Relaxed structures: Fm-3m NaBr(100) on F-43m NbRuSb(110)

3 cells of NaBr(100) on 2 of NbRuSb(110), with [011] along [1-10]; the film is strained by +4.4% and −1.6% in the plane and −0.4% along its normal. The learned potential PET-MAD placed the film on the substrate, for up to three pairs of terminations. DFT then relaxed up to 6 Å on each side of the interface, with the rest of the substrate held and the rest of the film rigid, and the same atoms of each slab alone.

The interface (21 Br, 21 Na, 22 Nb, 22 Ru and 22 Sb atoms), relaxed in r2SCAN+rVV10:
108
Lattice="4.3486 0 0 0 12.2998 0 0 0 56" pbc="T T F"
Sb 4.347 3.187 6.67
Sb 4.347 9.337 6.67
Nb 0 0.055 6.957
Ru 2.178 1.536 6.98
Nb 0 6.205 6.957
Ru 2.178 7.686 6.98
Nb 2.175 3.064 8.926
Nb 2.175 9.214 8.926
Ru 0 4.665 8.985
Ru 0 10.815 8.985
Sb 2.175 6.14 9.051
Sb 2.175 12.29 9.051
Sb 0 3.084 11.144
Sb 0 9.234 11.144
Nb 0 0.014 11.188
Ru 2.173 1.543 11.188
Nb 0 6.164 11.188
Ru 2.173 7.693 11.188
Sb 2.174 0 13.335
Nb 2.174 3.075 13.335
Ru 0 4.612 13.335
Sb 2.174 6.15 13.335
Nb 2.174 9.225 13.335
Ru 0 10.762 13.335
Nb 0 0 15.509
Ru 2.174 1.538 15.509
Sb 0 3.075 15.509
Nb 0 6.15 15.509
Ru 2.174 7.687 15.509
Sb 0 9.225 15.509
Sb 2.174 0 17.683
Nb 2.174 3.075 17.683
Ru 0 4.612 17.683
Sb 2.174 6.15 17.683
Nb 2.174 9.225 17.683
Ru 0 10.762 17.683
Nb 0 0 19.858
Ru 2.174 1.538 19.858
Sb 0 3.075 19.858
Nb 0 6.15 19.858
Ru 2.174 7.687 19.858
Sb 0 9.225 19.858
Sb 2.174 0 22.032
Nb 2.174 3.075 22.032
Ru 0 4.612 22.032
Sb 2.174 6.15 22.032
Nb 2.174 9.225 22.032
Ru 0 10.762 22.032
Ru 2.175 1.534 24.196
Sb 0.002 3.076 24.206
Nb 0.003 6.162 24.188
Ru 2.176 7.69 24.2
Sb 0.003 9.233 24.227
Nb 0.003 12.298 24.194
Sb 2.182 6.117 26.325
Sb 2.182 12.267 26.334
Nb 2.175 3.037 26.403
Ru 0.008 4.643 26.364
Ru 0.01 10.791 26.401
Nb 2.178 9.179 26.461
Nb 0.009 0.062 28.436
Ru 2.201 1.516 28.429
Ru 2.198 7.636 28.434
Nb 0.011 6.174 28.452
Sb 0.028 3.208 28.618
Sb 0.036 9.384 28.706
Br 3.094 0.709 31.037
Na 1.965 3.381 31.033
Br 3.041 6.019 30.959
Na 0.901 7.807 31.607
Na 0.936 11.208 31.624
Br 3.08 9.502 32.133
Br 1.101 3.356 34.08
Na 3.221 1.267 34.431
Na 3.225 5.423 34.476
Br 1.021 7.355 34.623
Br 1.02 11.638 34.632
Na 3.21 9.499 34.788
Br 3.216 1.297 37.52
Na 1.041 3.347 37.52
Br 3.216 5.397 37.52
Na 1.041 7.447 37.52
Br 3.216 9.497 37.52
Na 1.041 11.547 37.52
Na 3.216 1.297 40.454
Br 1.041 3.347 40.454
Na 3.216 5.397 40.454
Br 1.041 7.447 40.454
Na 3.216 9.497 40.454
Br 1.041 11.547 40.454
Br 3.216 1.297 43.388
Na 1.041 3.347 43.388
Br 3.216 5.397 43.388
Na 1.041 7.447 43.388
Br 3.216 9.497 43.388
Na 1.041 11.547 43.388
Na 3.226 1.3 46.345
Br 1.041 3.343 46.306
Na 3.226 5.4 46.345
Br 1.041 7.443 46.306
Na 3.226 9.5 46.345
Br 1.041 11.543 46.306
Na 1.044 3.344 49.191
Na 1.044 7.444 49.191
Na 1.044 11.544 49.191
Br 3.217 1.291 49.316
Br 3.217 5.391 49.316
Br 3.217 9.491 49.316

The strained slab of Fm-3m NaBr(100) alone (21 Br and 21 Na atoms), relaxed in r2SCAN+rVV10:
42
Lattice="4.3486 0 0 0 12.2998 0 0 0 32" pbc="T T F"
Br 3.252 1.284 7.138
Br 3.252 5.376 7.139
Br 3.25 9.48 7.154
Na 1.087 3.331 7.267
Na 1.077 7.426 7.275
Na 1.08 11.535 7.274
Na 3.258 1.284 10.099
Br 1.081 3.331 10.146
Na 3.257 5.379 10.099
Na 3.252 9.481 10.115
Br 1.08 7.428 10.151
Br 1.08 11.534 10.151
Br 3.251 1.285 13.066
Na 1.077 3.335 13.066
Br 3.251 5.385 13.066
Na 1.077 7.435 13.066
Br 3.251 9.485 13.066
Na 1.077 11.535 13.066
Na 3.251 1.285 16
Br 1.077 3.335 16
Na 3.251 5.385 16
Br 1.077 7.435 16
Na 3.251 9.485 16
Br 1.077 11.535 16
Br 3.251 1.285 18.934
Na 1.077 3.335 18.934
Br 3.251 5.385 18.934
Na 1.077 7.435 18.934
Br 3.251 9.485 18.934
Na 1.077 11.535 18.934
Na 3.262 1.288 21.891
Br 1.077 3.331 21.852
Na 3.262 5.388 21.891
Br 1.077 7.431 21.852
Na 3.262 9.488 21.891
Br 1.077 11.531 21.852
Na 1.08 3.332 24.737
Na 1.08 7.432 24.737
Na 1.08 11.532 24.737
Br 3.253 1.279 24.862
Br 3.253 5.379 24.862
Br 3.253 9.479 24.862
